Relaxed structures: FrKNaSb

In FrKNaSb, every Sb atom was replaced by P, As or Bi. Each began in the structure of FrKNaSb, and the atoms and the lattice relaxed within its symmetry.

FrKNaSb (P-3m1), relaxed in r2SCAN+D3(BJ)+SOC:
{"group": "P-3m1", "cell": {"a": 5.638, "c": 12.192}, "sites": [["Fr", "2d", "1/3", "2/3", 0.1013], ["K", "2d", "1/3", "2/3", 0.4219], ["Na", "2c", 0, 0, 0.288], ["Sb", "2d", "1/3", "2/3", 0.7202]]}

FrKNaP (P-3m1), relaxed in PBEsol (doubtful: two programs disagree under PBEsol):
{"group": "P-3m1", "cell": {"a": 5.11, "c": 13.192}, "sites": [["Fr", "2d", "1/3", "2/3", 0.1407], ["K", "2d", "1/3", "2/3", 0.4287], ["Na", "2c", 0, 0, 0.3076], ["P", "2d", "1/3", "2/3", 0.6933]]}

FrKNaP (P-3m1), relaxed in r2SCAN (doubtful: two programs disagree under PBEsol):
{"group": "P-3m1", "cell": {"a": 5.162, "c": 13.198}, "sites": [["Fr", "2d", "1/3", "2/3", 0.1372], ["K", "2d", "1/3", "2/3", 0.4286], ["Na", "2c", 0, 0, 0.3072], ["P", "2d", "1/3", "2/3", 0.6941]]}

FrKNaP (P-3m1), relaxed in r2SCAN+D3(BJ)+SOC (doubtful: it relaxed to a cell whose proportions differ from the given one's by over 8%):
{"group": "P-3m1", "cell": {"a": 5.129, "c": 12.597}, "sites": [["Fr", "2d", "1/3", "2/3", 0.1259], ["K", "2d", "1/3", "2/3", 0.4275], ["Na", "2c", 0, 0, 0.3012], ["P", "2d", "1/3", "2/3", 0.7011]]}

FrKNaAs (P-3m1), relaxed in PBEsol (doubtful: two programs disagree under PBEsol):
{"group": "P-3m1", "cell": {"a": 5.249, "c": 13.125}, "sites": [["As", "2d", "1/3", "2/3", 0.6985], ["Fr", "2d", "1/3", "2/3", 0.1336], ["K", "2d", "1/3", "2/3", 0.4279], ["Na", "2c", 0, 0, 0.3041]]}

FrKNaAs (P-3m1), relaxed in r2SCAN (doubtful: two programs disagree under PBEsol):
{"group": "P-3m1", "cell": {"a": 5.3, "c": 13.018}, "sites": [["As", "2d", "1/3", "2/3", 0.7004], ["Fr", "2d", "1/3", "2/3", 0.1287], ["K", "2d", "1/3", "2/3", 0.427], ["Na", "2c", 0, 0, 0.3022]]}

FrKNaAs (P-3m1), relaxed in r2SCAN+D3(BJ)+SOC (doubtful: it relaxed to a cell whose proportions differ from the given one's by over 8%):
{"group": "P-3m1", "cell": {"a": 5.269, "c": 12.476}, "sites": [["As", "2d", "1/3", "2/3", 0.7066], ["Fr", "2d", "1/3", "2/3", 0.119], ["K", "2d", "1/3", "2/3", 0.4263], ["Na", "2c", 0, 0, 0.2974]]}

FrKNaBi (P-3m1), relaxed in PBEsol:
{"group": "P-3m1", "cell": {"a": 5.746, "c": 12.299}, "sites": [["Bi", "2d", "1/3", "2/3", 0.7243], ["Fr", "2d", "1/3", "2/3", 0.1011], ["K", "2d", "1/3", "2/3", 0.4222], ["Na", "2c", 0, 0, 0.2867]]}

FrKNaBi (P-3m1), relaxed in r2SCAN:
{"group": "P-3m1", "cell": {"a": 5.794, "c": 12.536}, "sites": [["Bi", "2d", "1/3", "2/3", 0.7207], ["Fr", "2d", "1/3", "2/3", 0.1026], ["K", "2d", "1/3", "2/3", 0.4219], ["Na", "2c", 0, 0, 0.2883]]}

FrKNaBi (P-3m1), relaxed in r2SCAN+D3(BJ)+SOC:
{"group": "P-3m1", "cell": {"a": 5.749, "c": 12.318}, "sites": [["Bi", "2d", "1/3", "2/3", 0.7221], ["Fr", "2d", "1/3", "2/3", 0.0993], ["K", "2d", "1/3", "2/3", 0.4225], ["Na", "2c", 0, 0, 0.2875]]}

FrKNaBi (P-3m1), held on the lattice of FrKNaSb, relaxed in HSE06:
{"group": "P-3m1", "cell": {"a": 5.66, "c": 12.81}, "sites": [["Bi", "2d", "1/3", "2/3", 0.7181], ["Fr", "2d", "1/3", "2/3", 0.1083], ["K", "2d", "1/3", "2/3", 0.4229], ["Na", "2c", 0, 0, 0.2907]]}

FrKNaBi (P-3m1), held on the lattice of FrKNaSb, relaxed in PBEsol:
{"group": "P-3m1", "cell": {"a": 5.632, "c": 12.145}, "sites": [["Bi", "2d", "1/3", "2/3", 0.7253], ["Fr", "2d", "1/3", "2/3", 0.0982], ["K", "2d", "1/3", "2/3", 0.4222], ["Na", "2c", 0, 0, 0.2856]]}

FrKNaBi (P-3m1), held on the lattice of FrKNaSb, relaxed in r2SCAN:
{"group": "P-3m1", "cell": {"a": 5.678, "c": 12.498}, "sites": [["Bi", "2d", "1/3", "2/3", 0.7208], ["Fr", "2d", "1/3", "2/3", 0.1015], ["K", "2d", "1/3", "2/3", 0.422], ["Na", "2c", 0, 0, 0.2874]]}

FrKNaBi (P-3m1), held on the lattice of FrKNaSb, relaxed in r2SCAN+D3(BJ)+SOC:
{"group": "P-3m1", "cell": {"a": 5.637, "c": 12.198}, "sites": [["Bi", "2d", "1/3", "2/3", 0.7225], ["Fr", "2d", "1/3", "2/3", 0.0978], ["K", "2d", "1/3", "2/3", 0.422], ["Na", "2c", 0, 0, 0.2861]]}
